Relaxed structures from a DFT study of interstitial N at the Σ7 (321)[-111] symmetric tilt grain boundary in CsCl-type NiAl

They can include metastable forms and reference structures, such as a clean host or a free molecule. Learned potentials proposed many of the starting structures, and made any amorphous part.

A periodic cell (Al102NNi102), relaxed in r2SCAN with the first 30 atoms held:
205
Lattice="8.267 -6.1864 0 6.6136 6.1864 0 0 0 26.4882" pbc="T T T"
Ni 4.889 -1.065 0.619
Ni 9.85 -1.065 0.619
Al 2.415 -1.02 0.623
Al 7.375 -1.02 0.623
Al 12.336 -1.02 0.623
Ni 6.543 5.121 0.619
Al 7.396 -4.945 1.087
Al 4.09 1.241 1.087
Al 9.05 1.241 1.087
Ni 1.607 1.285 1.193
Ni 6.567 1.285 1.193
Ni 11.527 1.285 1.193
Al 2.444 1.019 24.663
Al 7.404 1.019 24.663
Al 12.364 1.019 24.663
Ni 3.351 -1.249 24.97
Al 5.839 -1.201 24.968
Ni 8.311 -1.249 24.97
Al 10.8 -1.201 24.968
Ni 13.272 -1.249 24.97
Al 7.493 4.985 24.968
Ni 8.145 -5.233 25.117
Ni 4.839 0.953 25.117
Ni 9.799 0.953 25.117
Ni 6.596 -3.211 26.038
Al 9.125 -3.242 26.006
Al 5.818 2.944 26.006
Al 10.779 2.944 26.006
Ni 3.29 2.975 26.038
Ni 8.25 2.975 26.038
Ni 6.43 -2.781 2.065
Ni 11.39 -2.778 2.066
Al 3.994 -2.742 2.135
Al 8.953 -2.744 2.132
Al 5.649 3.445 2.136
Ni 8.086 3.407 2.068
Al 0.767 -0.501 2.793
Ni 3.264 -0.468 2.768
Al 5.727 -0.498 2.793
Ni 8.224 -0.467 2.77
Al 10.687 -0.498 2.794
Ni 13.183 -0.466 2.774
Ni 8.142 -4.513 3.522
Al 2.367 1.675 3.545
Ni 4.833 1.679 3.522
Ni 9.79 1.68 3.523
Al 12.287 1.678 3.549
Al 7.326 1.676 3.55
Al 7.34 -2.282 4.307
Ni 9.834 -2.289 4.347
Al 12.305 -2.279 4.316
Al 8.995 3.905 4.315
Ni 4.869 -2.283 4.358
Ni 6.53 3.902 4.359
Ni 1.57 -0.073 5.063
Al 4.048 -0.076 5.082
Ni 6.534 -0.077 5.066
Al 9.013 -0.077 5.081
Ni 11.501 -0.07 5.062
Al 13.973 -0.078 5.092
Ni 6.528 -4.056 5.836
Al 8.999 -4.07 5.849
Ni 3.213 2.132 5.83
Al 5.693 2.121 5.843
Ni 8.179 2.122 5.85
Al 10.656 2.122 5.85
Ni 3.25 -1.86 6.611
Ni 8.204 -1.862 6.592
Al 5.72 -1.846 6.621
Al 10.675 -1.834 6.603
Ni 4.908 4.333 6.629
Al 7.377 4.341 6.628
Al 2.378 0.378 7.333
Al 7.333 0.358 7.338
Al 12.286 0.376 7.334
Ni 8.144 -5.849 7.42
Ni 4.849 0.348 7.382
Ni 9.796 0.359 7.388
Al 7.358 -3.606 8.118
Al 4.035 2.574 8.087
Al 9.004 2.577 8.135
Ni 4.875 -3.572 8.188
Ni 9.831 -3.557 8.16
Ni 6.526 2.593 8.157
Ni 6.613 -1.421 8.892
Al 9.036 -1.368 8.948
Ni 11.534 -1.395 8.862
Ni 8.306 4.79 8.856
Al 4.093 -1.381 8.955
Al 5.733 4.808 9.009
Al 9 -5.403 9.611
Al 5.674 0.688 9.636
Ni 3.159 0.845 9.59
Ni 8.076 0.825 9.594
Al 10.612 0.755 9.622
Ni 13.029 0.869 9.563
Ni 4.788 2.828 10.335
Ni 8.213 -3.139 10.391
Ni 9.844 3.055 10.413
Al 5.729 -3.019 10.492
Al 10.663 -3.016 10.486
Al 7.375 3.185 10.496
N 5.861 4.364 10.934
Al 2.516 -1.001 11.422
Al 7.489 -1.01 11.409
Al 12.431 -1.008 11.368
Al 7.409 -4.952 11.716
Al 9.05 1.205 11.728
Ni 11.56 1.248 11.715
Ni 1.617 1.284 11.727
Ni 6.579 1.254 11.738
Al 4.068 1.154 11.762
Ni 5.104 -0.953 11.962
Ni 10.089 -0.932 11.964
Ni 6.863 5.393 12.308
Al 5.759 3.281 12.721
Al 4.107 -2.957 12.765
Ni 6.629 -2.964 12.809
Ni 11.576 -3 12.828
Al 9.054 -2.926 12.769
Ni 8.302 3.196 12.854
Ni 8.333 -5.066 13.907
Al 2.519 0.982 13.881
Al 7.515 1.016 13.874
Al 12.489 0.983 13.859
Ni 5.034 1.089 13.881
Ni 10.009 1.052 13.87
Al 10.805 -1.258 14.374
Al 5.838 -1.24 14.364
Ni 3.363 -1.312 14.455
Ni 8.32 -1.285 14.459
Ni 13.274 -1.327 14.464
Al 7.508 4.917 14.514
Ni 6.802 -3.418 15.332
Al 9.246 -3.434 15.404
Al 5.931 2.739 15.402
Ni 8.463 2.739 15.363
Al 10.896 2.728 15.39
Ni 3.489 2.752 15.351
Ni 6.67 0.478 16.029
Ni 11.635 0.462 16.029
Ni 1.72 0.494 16.075
Al 4.204 0.485 16.054
Al 9.17 0.485 16.058
Al 14.123 0.49 16.065
Al 2.599 -1.68 16.823
Ni 5.099 -1.69 16.78
Al 7.558 -1.675 16.812
Ni 10.051 -1.682 16.803
Al 12.514 -1.683 16.824
Ni 6.729 4.498 16.832
Al 5.89 -3.907 17.578
Ni 8.355 -3.893 17.629
Al 2.584 2.287 17.598
Ni 5.048 2.284 17.631
Al 7.542 2.277 17.594
Ni 10.01 2.285 17.62
Ni 3.395 0.079 18.334
Al 5.876 0.072 18.346
Ni 8.353 0.075 18.334
Ni 13.312 0.078 18.336
Al 0.914 0.079 18.364
Al 10.837 0.076 18.35
Al 4.228 -2.118 19.115
Ni 6.705 -2.132 19.111
Al 9.187 -2.116 19.125
Ni 11.662 -2.131 19.123
Al 5.877 4.066 19.134
Ni 8.354 4.056 19.122
Al 7.509 -4.34 19.897
Ni 9.978 -4.318 19.879
Al 4.202 1.845 19.9
Al 9.164 1.845 19.894
Ni 6.673 1.857 19.874
Ni 11.635 1.863 19.862
Al 2.595 -0.358 20.604
Al 7.554 -0.36 20.602
Al 12.514 -0.357 20.606
Ni 5.087 -0.347 20.649
Ni 10.05 -0.346 20.657
Ni 6.744 5.841 20.663
Al 5.871 -2.566 21.398
Ni 8.353 -2.604 21.447
Al 10.832 -2.563 21.407
Ni 5.045 3.583 21.448
Al 7.525 3.62 21.404
Ni 10.005 3.585 21.442
Ni 6.615 -4.764 22.169
Al 9.134 -4.796 22.23
Ni 3.307 1.422 22.172
Al 5.827 1.388 22.227
Ni 8.268 1.421 22.168
Al 10.789 1.392 22.222
Ni 1.839 -0.785 22.849
Ni 6.799 -0.789 22.846
Ni 11.759 -0.782 22.85
Al 4.261 -0.734 22.88
Al 9.221 -0.731 22.882
Al 5.913 5.455 22.884
Al 7.48 -3.129 23.735
Ni 4.996 -3.03 23.662
Ni 9.956 -3.031 23.666
Al 4.174 3.058 23.735
Al 9.135 3.057 23.734
Ni 6.649 3.155 23.663

A periodic cell (Al102NNi102), relaxed in r2SCAN with the first 30 atoms held:
205
Lattice="8.267 -6.1864 0 6.6136 6.1864 0 0 0 26.4882" pbc="T T T"
Ni 4.889 -1.065 0.619
Ni 9.85 -1.065 0.619
Al 2.415 -1.02 0.623
Al 7.375 -1.02 0.623
Al 12.336 -1.02 0.623
Ni 6.543 5.121 0.619
Al 7.396 -4.945 1.087
Al 4.09 1.241 1.087
Al 9.05 1.241 1.087
Ni 1.607 1.285 1.193
Ni 6.567 1.285 1.193
Ni 11.527 1.285 1.193
Al 2.444 1.019 24.663
Al 7.404 1.019 24.663
Al 12.364 1.019 24.663
Ni 3.351 -1.249 24.97
Al 5.839 -1.201 24.968
Ni 8.311 -1.249 24.97
Al 10.8 -1.201 24.968
Ni 13.272 -1.249 24.97
Al 7.493 4.985 24.968
Ni 8.145 -5.233 25.117
Ni 4.839 0.953 25.117
Ni 9.799 0.953 25.117
Ni 6.596 -3.211 26.038
Al 9.125 -3.242 26.006
Al 5.818 2.944 26.006
Al 10.779 2.944 26.006
Ni 3.29 2.975 26.038
Ni 8.25 2.975 26.038
Ni 6.434 -2.781 2.066
Ni 11.397 -2.781 2.071
Al 3.999 -2.746 2.136
Al 8.958 -2.745 2.134
Al 5.656 3.442 2.144
Ni 8.094 3.401 2.07
Al 0.767 -0.51 2.797
Ni 3.264 -0.478 2.776
Al 5.73 -0.504 2.796
Ni 8.224 -0.472 2.772
Al 10.69 -0.505 2.791
Ni 13.184 -0.474 2.769
Ni 8.144 -4.517 3.515
Al 2.369 1.667 3.544
Ni 4.832 1.67 3.522
Ni 9.798 1.67 3.519
Al 12.292 1.67 3.544
Al 7.327 1.669 3.555
Al 7.351 -2.288 4.314
Al 12.312 -2.289 4.328
Al 9.003 3.893 4.319
Ni 4.892 -2.3 4.356
Ni 9.846 -2.294 4.352
Ni 6.536 3.886 4.382
Ni 1.578 -0.092 5.067
Al 4.059 -0.092 5.089
Ni 6.538 -0.092 5.071
Al 9.011 -0.085 5.079
Ni 11.487 -0.076 5.054
Al 13.967 -0.09 5.08
Ni 6.525 -4.059 5.836
Al 9 -4.077 5.829
Ni 3.208 2.104 5.834
Al 5.69 2.104 5.852
Ni 8.183 2.123 5.85
Al 10.659 2.118 5.851
Ni 3.255 -1.868 6.611
Al 5.728 -1.862 6.643
Ni 8.228 -1.869 6.618
Al 10.686 -1.853 6.614
Ni 4.915 4.321 6.65
Al 7.386 4.334 6.647
Al 2.378 0.334 7.343
Al 7.331 0.347 7.338
Al 12.297 0.373 7.327
Ni 8.155 -5.829 7.36
Ni 4.847 0.318 7.402
Ni 9.78 0.365 7.373
Al 7.343 -3.626 8.117
Ni 9.813 -3.633 8.132
Al 4.054 2.517 8.124
Al 9.01 2.565 8.132
Ni 4.865 -3.613 8.196
Ni 6.528 2.563 8.169
Ni 11.745 -1.464 8.78
Ni 6.641 -1.419 8.944
Al 4.099 -1.408 8.971
Al 9.059 -1.41 8.973
Al 5.818 4.791 8.968
Ni 8.287 4.764 8.969
Al 8.971 -5.433 9.596
Al 10.632 0.678 9.643
Ni 3.128 0.791 9.599
Ni 8.067 0.817 9.579
Ni 13.086 0.806 9.606
Al 5.654 0.72 9.651
N 10.493 -1.174 10.276
Ni 8.135 -3.239 10.375
Ni 4.937 3.039 10.424
Ni 9.879 2.986 10.401
Al 7.415 3.059 10.44
Al 10.676 -3.083 10.464
Al 5.725 -3.029 10.504
Al 12.309 -1.008 11.329
Al 2.538 -1.015 11.432
Ni 6.694 5.186 11.415
Al 7.475 -1.02 11.453
Ni 1.572 1.243 11.719
Al 4.071 1.227 11.733
Al 9.027 1.219 11.749
Ni 6.563 1.267 11.747
Al 7.362 -5.021 11.758
Ni 11.538 1.315 11.755
Ni 5.086 -0.913 11.97
Ni 10.043 -0.857 12.227
Al 5.753 3.326 12.743
Ni 6.622 -2.968 12.82
Al 9.049 -2.955 12.756
Ni 11.616 -2.958 12.833
Al 4.072 -2.921 12.776
Ni 8.239 3.251 12.772
Ni 8.316 -5.087 13.892
Al 7.501 1.037 13.878
Al 12.442 1.016 13.896
Al 2.534 1.054 13.87
Ni 5.024 1.099 13.872
Ni 9.986 1.089 13.907
Al 7.462 4.984 14.305
Ni 3.325 -1.262 14.42
Ni 8.321 -1.279 14.408
Al 5.825 -1.224 14.362
Ni 13.281 -1.266 14.53
Al 10.813 -1.248 14.466
Ni 6.786 -3.382 15.341
Ni 8.445 2.802 15.306
Al 9.223 -3.421 15.405
Ni 3.484 2.779 15.358
Al 5.919 2.769 15.379
Al 10.882 2.767 15.399
Ni 1.691 0.488 16.021
Al 4.187 0.51 16.044
Ni 6.652 0.496 16.027
Al 9.147 0.518 16.064
Ni 11.618 0.501 16.076
Al 14.109 0.524 16.069
Al 2.584 -1.656 16.8
Ni 5.077 -1.655 16.788
Ni 10.032 -1.664 16.821
Al 12.505 -1.661 16.842
Al 7.546 -1.648 16.807
Ni 6.738 4.526 16.779
Al 5.878 -3.873 17.588
Ni 8.342 -3.869 17.627
Al 2.569 2.295 17.587
Ni 5.038 2.306 17.617
Al 7.532 2.306 17.566
Ni 9.997 2.313 17.621
Al 0.905 0.095 18.342
Ni 3.385 0.09 18.321
Al 5.865 0.095 18.346
Ni 8.338 0.101 18.331
Ni 13.298 0.107 18.337
Al 10.82 0.099 18.366
Al 4.218 -2.099 19.117
Ni 6.696 -2.109 19.119
Al 9.175 -2.099 19.129
Ni 11.651 -2.115 19.125
Al 5.872 4.089 19.112
Ni 8.347 4.074 19.101
Al 7.503 -4.321 19.897
Ni 9.972 -4.31 19.867
Al 4.196 1.858 19.889
Ni 6.666 1.882 19.855
Al 9.155 1.865 19.89
Ni 11.628 1.884 19.876
Al 2.586 -0.347 20.596
Al 7.546 -0.34 20.603
Al 12.507 -0.344 20.605
Ni 6.732 5.855 20.648
Ni 5.081 -0.335 20.654
Ni 10.04 -0.332 20.664
Ni 8.347 -2.589 21.449
Al 10.826 -2.554 21.404
Al 5.868 -2.55 21.404
Ni 5.041 3.595 21.439
Al 7.521 3.635 21.393
Ni 10.004 3.595 21.445
Ni 6.612 -4.753 22.168
Al 9.132 -4.788 22.222
Ni 3.304 1.43 22.163
Al 5.826 1.402 22.217
Ni 8.265 1.435 22.163
Al 10.785 1.401 22.226
Ni 1.837 -0.779 22.846
Ni 6.796 -0.772 22.85
Ni 11.757 -0.776 22.85
Al 4.258 -0.721 22.883
Al 9.217 -0.72 22.887
Al 5.912 5.463 22.881
Al 7.479 -3.125 23.735
Ni 4.995 -3.027 23.664
Ni 9.955 -3.028 23.663
Al 4.173 3.06 23.732
Al 9.132 3.061 23.734
Ni 6.649 3.161 23.658

A periodic cell (Al102NNi102), relaxed in r2SCAN with the first 30 atoms held:
205
Lattice="8.267 -6.1864 0 6.6136 6.1864 0 0 0 26.4882" pbc="T T T"
Ni 4.889 -1.065 0.619
Ni 9.85 -1.065 0.619
Al 2.415 -1.02 0.623
Al 7.375 -1.02 0.623
Al 12.336 -1.02 0.623
Ni 6.543 5.121 0.619
Al 7.396 -4.945 1.087
Al 4.09 1.241 1.087
Al 9.05 1.241 1.087
Ni 1.607 1.285 1.193
Ni 6.567 1.285 1.193
Ni 11.527 1.285 1.193
Al 2.444 1.019 24.663
Al 7.404 1.019 24.663
Al 12.364 1.019 24.663
Ni 3.351 -1.249 24.97
Al 5.839 -1.201 24.968
Ni 8.311 -1.249 24.97
Al 10.8 -1.201 24.968
Ni 13.272 -1.249 24.97
Al 7.493 4.985 24.968
Ni 8.145 -5.233 25.117
Ni 4.839 0.953 25.117
Ni 9.799 0.953 25.117
Ni 6.596 -3.211 26.038
Al 9.125 -3.242 26.006
Al 5.818 2.944 26.006
Al 10.779 2.944 26.006
Ni 3.29 2.975 26.038
Ni 8.25 2.975 26.038
Al 3.996 -2.753 2.13
Ni 6.43 -2.789 2.061
Al 8.959 -2.753 2.131
Ni 11.395 -2.789 2.071
Al 5.653 3.432 2.137
Ni 8.088 3.396 2.066
Al 0.771 -0.52 2.795
Ni 3.265 -0.486 2.777
Al 5.731 -0.514 2.794
Ni 8.227 -0.48 2.768
Al 10.693 -0.516 2.793
Ni 13.188 -0.487 2.772
Ni 8.148 -4.533 3.514
Al 2.377 1.652 3.55
Ni 4.845 1.656 3.529
Ni 9.805 1.657 3.519
Al 12.296 1.654 3.542
Al 7.336 1.655 3.552
Ni 4.89 -2.32 4.343
Al 7.35 -2.31 4.301
Ni 9.847 -2.318 4.35
Al 12.315 -2.312 4.321
Al 9.006 3.872 4.315
Ni 6.544 3.862 4.361
Ni 1.589 -0.122 5.066
Al 4.066 -0.112 5.089
Ni 6.547 -0.109 5.066
Al 9.021 -0.106 5.072
Ni 11.507 -0.105 5.061
Al 13.981 -0.115 5.079
Ni 6.539 -4.095 5.834
Al 9.012 -4.112 5.825
Al 10.672 2.09 5.842
Ni 3.232 2.087 5.852
Al 5.707 2.082 5.859
Ni 8.193 2.095 5.855
Ni 3.258 -1.907 6.604
Al 5.729 -1.886 6.614
Ni 8.219 -1.907 6.576
Al 10.696 -1.883 6.614
Ni 4.906 4.296 6.621
Al 7.385 4.297 6.641
Al 2.389 0.296 7.339
Al 7.352 0.314 7.347
Ni 9.818 0.327 7.35
Al 12.31 0.323 7.342
Ni 8.164 -5.877 7.363
Ni 4.857 0.297 7.402
Al 7.366 -3.67 8.122
Ni 9.844 -3.667 8.111
Al 4.074 2.51 8.137
Al 9.024 2.523 8.144
Ni 4.892 -3.622 8.171
Ni 6.554 2.543 8.177
Ni 6.607 -1.481 8.878
Al 9.061 -1.459 8.871
Ni 11.573 -1.47 8.904
Al 4.104 -1.456 8.97
Ni 8.268 4.718 8.955
Al 5.77 4.753 8.957
Al 8.976 -5.476 9.598
Ni 3.146 0.699 9.591
Al 5.691 0.679 9.639
Ni 8.136 0.697 9.624
Al 10.649 0.732 9.583
Ni 13.066 0.75 9.61
Ni 8.242 -3.188 10.388
Al 10.737 -3.225 10.376
Ni 4.971 2.995 10.404
Ni 9.889 2.951 10.434
Al 5.74 -3.134 10.489
Al 7.434 3.01 10.457
Ni 9.968 -1.068 11.122
Al 7.44 -1.057 11.331
Al 12.43 -1.073 11.307
Al 2.555 -1.065 11.421
Ni 6.73 5.148 11.521
Al 7.381 -5.034 11.742
Ni 1.6 1.178 11.714
Al 4.097 1.19 11.722
Al 9.056 1.077 11.794
Ni 11.469 1.119 11.796
Ni 6.585 1.211 11.752
Ni 5.093 -0.959 11.9
Al 9.057 -2.955 12.664
Ni 11.583 -2.967 12.714
Al 5.752 3.269 12.746
Al 4.136 -2.938 12.755
Ni 6.676 -2.94 12.772
Ni 8.296 3.188 12.773
Al 10.89 -0.784 13.714
Al 2.554 0.966 13.841
Ni 8.337 -5.161 13.864
Ni 5.037 1.065 13.866
Al 7.483 1.083 13.917
Al 12.512 1.225 13.928
Ni 9.926 1.315 13.963
N 10.063 -2.365 14.152
Al 5.869 -1.204 14.338
Al 7.457 4.944 14.278
Ni 3.352 -1.272 14.441
Ni 13.25 -1.178 14.431
Ni 8.346 -1.153 14.57
Ni 3.426 2.884 15.231
Al 9.171 -3.456 15.393
Ni 6.789 -3.305 15.373
Al 5.855 2.806 15.377
Ni 8.402 2.867 15.361
Al 10.886 2.852 15.45
Ni 1.674 0.495 15.992
Ni 11.577 0.515 15.994
Al 4.171 0.586 16.033
Ni 6.64 0.54 16.059
Al 9.146 0.582 16.102
Al 14.088 0.551 16.052
Al 2.578 -1.608 16.824
Ni 5.07 -1.583 16.81
Al 12.473 -1.611 16.789
Ni 6.721 4.562 16.772
Al 7.532 -1.597 16.857
Ni 9.993 -1.618 16.914
Al 2.561 2.339 17.547
Al 5.866 -3.846 17.589
Ni 8.34 -3.819 17.619
Ni 5.01 2.362 17.616
Al 7.503 2.35 17.585
Ni 9.98 2.362 17.648
Al 0.9 0.13 18.333
Ni 3.376 0.144 18.31
Al 10.83 0.142 18.349
Ni 13.311 0.13 18.319
Al 5.851 0.149 18.364
Ni 8.328 0.154 18.363
Al 4.212 -2.055 19.126
Ni 6.681 -2.072 19.134
Al 9.166 -2.066 19.146
Ni 11.649 -2.085 19.113
Al 5.864 4.119 19.106
Ni 8.342 4.107 19.122
Ni 9.971 -4.282 19.847
Al 7.499 -4.295 19.889
Al 4.191 1.892 19.885
Ni 6.669 1.913 19.882
Al 9.152 1.9 19.908
Ni 11.622 1.917 19.869
Al 2.582 -0.313 20.595
Al 7.54 -0.315 20.618
Al 12.504 -0.317 20.595
Ni 6.728 5.876 20.646
Ni 5.077 -0.305 20.667
Ni 10.037 -0.304 20.653
Al 5.862 -2.527 21.412
Al 10.822 -2.531 21.399
Ni 5.037 3.621 21.436
Al 7.516 3.662 21.407
Ni 8.342 -2.569 21.456
Ni 9.999 3.627 21.453
Al 9.131 -4.768 22.209
Ni 6.606 -4.734 22.158
Al 5.821 1.423 22.222
Al 10.783 1.42 22.222
Ni 3.301 1.454 22.156
Ni 8.26 1.455 22.171
Ni 1.835 -0.754 22.849
Ni 11.756 -0.759 22.848
Ni 6.795 -0.754 22.859
Al 4.256 -0.697 22.892
Al 9.22 -0.702 22.888
Al 5.91 5.485 22.884
Al 7.477 -3.122 23.736
Ni 4.992 -3.019 23.665
Ni 9.953 -3.021 23.661
Al 4.169 3.071 23.731
Al 9.13 3.071 23.736
Ni 6.645 3.169 23.663

A slab (Al102NNi102), relaxed in r2SCAN with the first 30 atoms held:
205
Lattice="8.267 -6.1864 0 6.6136 6.1864 0 0 0 38.38" pbc="T T F"
Al 2.469 1.008 17.353
Al 7.429 1.008 17.353
Al 12.389 1.008 17.353
Ni 3.372 -1.266 17.664
Ni 8.333 -1.266 17.664
Ni 13.293 -1.266 17.664
Al 5.861 -1.213 17.665
Al 10.822 -1.213 17.665
Al 7.515 4.973 17.665
Ni 8.164 -5.253 17.869
Ni 4.858 0.933 17.869
Ni 9.818 0.933 17.869
Al 9.157 -3.253 18.703
Ni 6.627 -3.219 18.742
Al 5.85 2.933 18.703
Al 10.81 2.933 18.703
Ni 3.32 2.967 18.742
Ni 8.281 2.967 18.742
Ni 4.914 -1.077 19.807
Ni 9.875 -1.077 19.807
Al 2.439 -1.022 19.806
Al 7.399 -1.022 19.806
Al 12.36 -1.022 19.806
Ni 6.568 5.109 19.807
Al 7.417 -4.951 20.29
Al 4.11 1.235 20.29
Al 9.071 1.235 20.29
Ni 1.628 1.28 20.394
Ni 6.588 1.28 20.394
Ni 11.548 1.28 20.394
Al 2.546 0.943 6.488
Al 7.506 0.943 6.488
Al 12.467 0.943 6.488
Ni 8.287 -5.303 6.647
Ni 4.981 0.883 6.647
Ni 9.941 0.883 6.647
Al 5.888 -1.257 7.115
Al 10.848 -1.257 7.115
Al 7.542 4.929 7.114
Ni 3.403 -1.179 7.312
Ni 8.363 -1.179 7.312
Ni 13.323 -1.179 7.312
Al 9.189 -3.422 7.821
Al 5.882 2.765 7.821
Al 10.842 2.765 7.821
Ni 6.74 -3.413 7.938
Ni 3.433 2.773 7.938
Ni 8.393 2.773 7.938
Al 4.208 0.54 8.791
Al 9.168 0.541 8.791
Al 14.129 0.541 8.791
Ni 1.72 0.553 8.776
Ni 6.68 0.553 8.776
Ni 11.64 0.553 8.776
Al 2.571 -1.677 9.488
Ni 5.059 -1.708 9.463
Al 7.531 -1.677 9.488
Ni 10.019 -1.708 9.464
Al 12.491 -1.677 9.488
Ni 6.713 4.478 9.464
Al 5.895 -3.88 10.235
Al 2.589 2.306 10.235
Al 7.549 2.306 10.235
Ni 8.39 -3.879 10.258
Ni 5.083 2.307 10.258
Ni 10.044 2.307 10.258
Al 0.907 0.08 11.031
Ni 3.385 0.081 11.032
Al 5.867 0.08 11.031
Ni 8.345 0.081 11.032
Al 10.827 0.08 11.031
Ni 13.305 0.081 11.032
Al 4.228 -2.114 11.799
Ni 6.705 -2.129 11.773
Al 9.188 -2.114 11.799
Ni 11.665 -2.129 11.773
Al 5.882 4.072 11.799
Ni 8.358 4.057 11.773
Ni 9.999 -4.316 12.544
Ni 6.692 1.87 12.544
Ni 11.652 1.87 12.544
Al 7.527 -4.33 12.554
Al 4.22 1.856 12.554
Al 9.18 1.856 12.554
Al 2.591 -0.36 13.29
Al 7.552 -0.36 13.29
Al 12.512 -0.36 13.29
Ni 5.079 -0.336 13.336
Ni 10.04 -0.336 13.336
Ni 6.733 5.85 13.336
Al 5.884 -2.558 14.078
Ni 8.364 -2.602 14.128
Al 10.845 -2.558 14.078
Ni 5.058 3.585 14.127
Al 7.538 3.629 14.078
Ni 10.018 3.585 14.127
Ni 6.634 -4.76 14.834
Ni 3.327 1.426 14.834
Ni 8.287 1.427 14.835
Al 9.156 -4.796 14.897
Al 5.849 1.391 14.897
Al 10.81 1.391 14.897
Ni 1.854 -0.791 15.539
Ni 6.814 -0.79 15.54
Ni 11.774 -0.791 15.539
Al 4.277 -0.729 15.575
Al 9.237 -0.729 15.575
Al 5.93 5.457 15.575
Ni 5.026 -3.038 16.346
Ni 9.987 -3.038 16.346
Ni 6.68 3.148 16.346
Al 7.508 -3.15 16.429
Al 4.201 3.037 16.428
Al 9.162 3.037 16.428
Ni 6.448 -2.779 21.261
Ni 11.406 -2.78 21.261
Al 4.009 -2.75 21.328
Al 8.968 -2.749 21.327
Al 5.662 3.436 21.328
Ni 8.1 3.407 21.263
Al 0.784 -0.502 21.992
Ni 3.28 -0.48 21.968
Al 5.744 -0.502 21.994
Ni 8.24 -0.478 21.969
Al 10.705 -0.501 21.992
Ni 13.2 -0.478 21.966
Ni 8.149 -4.514 22.722
Ni 4.842 1.671 22.727
Ni 9.805 1.67 22.723
Al 2.378 1.669 22.75
Al 7.339 1.669 22.754
Al 12.3 1.67 22.752
Ni 4.895 -2.288 23.541
Al 7.353 -2.286 23.519
Ni 9.85 -2.282 23.543
Al 12.314 -2.286 23.515
Ni 6.544 3.903 23.545
Al 9.008 3.898 23.522
Ni 1.587 -0.087 24.283
Al 4.056 -0.083 24.296
Ni 6.544 -0.086 24.295
Al 9.017 -0.078 24.297
Ni 11.505 -0.086 24.285
Al 13.976 -0.079 24.289
Al 8.994 -4.064 25.028
Ni 3.21 2.128 25.045
Al 5.688 2.122 25.036
Al 10.645 2.12 25.032
Ni 6.515 -4.061 25.054
Ni 8.167 2.125 25.055
Ni 3.223 -1.851 25.832
Al 5.708 -1.843 25.836
Ni 8.191 -1.846 25.825
Al 10.674 -1.839 25.839
Ni 4.881 4.342 25.816
Al 7.359 4.344 25.839
Ni 8.16 -5.815 26.588
Al 2.389 0.361 26.58
Ni 4.869 0.365 26.602
Al 7.354 0.359 26.596
Ni 9.829 0.361 26.605
Al 12.311 0.363 26.593
Al 7.329 -3.614 27.338
Ni 9.802 -3.614 27.307
Al 4.026 2.571 27.334
Ni 6.483 2.558 27.33
Al 8.978 2.565 27.338
Ni 11.444 2.568 27.317
Al 4.061 -1.399 28.137
Al 9.013 -1.411 28.147
Al 5.704 4.788 28.13
Ni 6.556 -1.394 28.153
Ni 11.528 -1.391 28.165
Ni 8.196 4.802 28.166
Al 9.003 -5.361 28.849
Ni 3.237 0.781 28.873
Al 5.701 0.802 28.9
Ni 8.182 0.764 28.918
Al 10.65 0.796 28.883
Ni 13.137 0.802 28.919
Al 5.664 -3.164 29.565
Ni 8.129 -3.193 29.621
Al 10.625 -3.18 29.556
Ni 4.824 3.004 29.615
Al 7.33 3.006 29.563
Ni 9.802 3.015 29.584
Ni 6.718 5.246 30.337
Ni 9.84 -0.966 30.444
Ni 4.937 -0.936 30.444
Al 2.476 -0.943 30.533
Al 7.349 -0.932 30.603
Al 12.287 -0.943 30.597
Ni 1.559 1.283 31.026
Ni 11.46 1.339 31.028
Ni 6.527 1.376 31.099
Al 4.056 1.217 31.245
Al 9.025 1.192 31.267
Al 7.323 -5.119 31.475
Ni 6.471 -2.898 31.71
Ni 11.343 -2.887 31.699
Ni 8.162 3.333 31.694
Al 4.037 -2.755 31.885
Al 8.948 -2.807 31.901
N 13.756 -0.768 31.858
Al 5.682 3.557 31.933
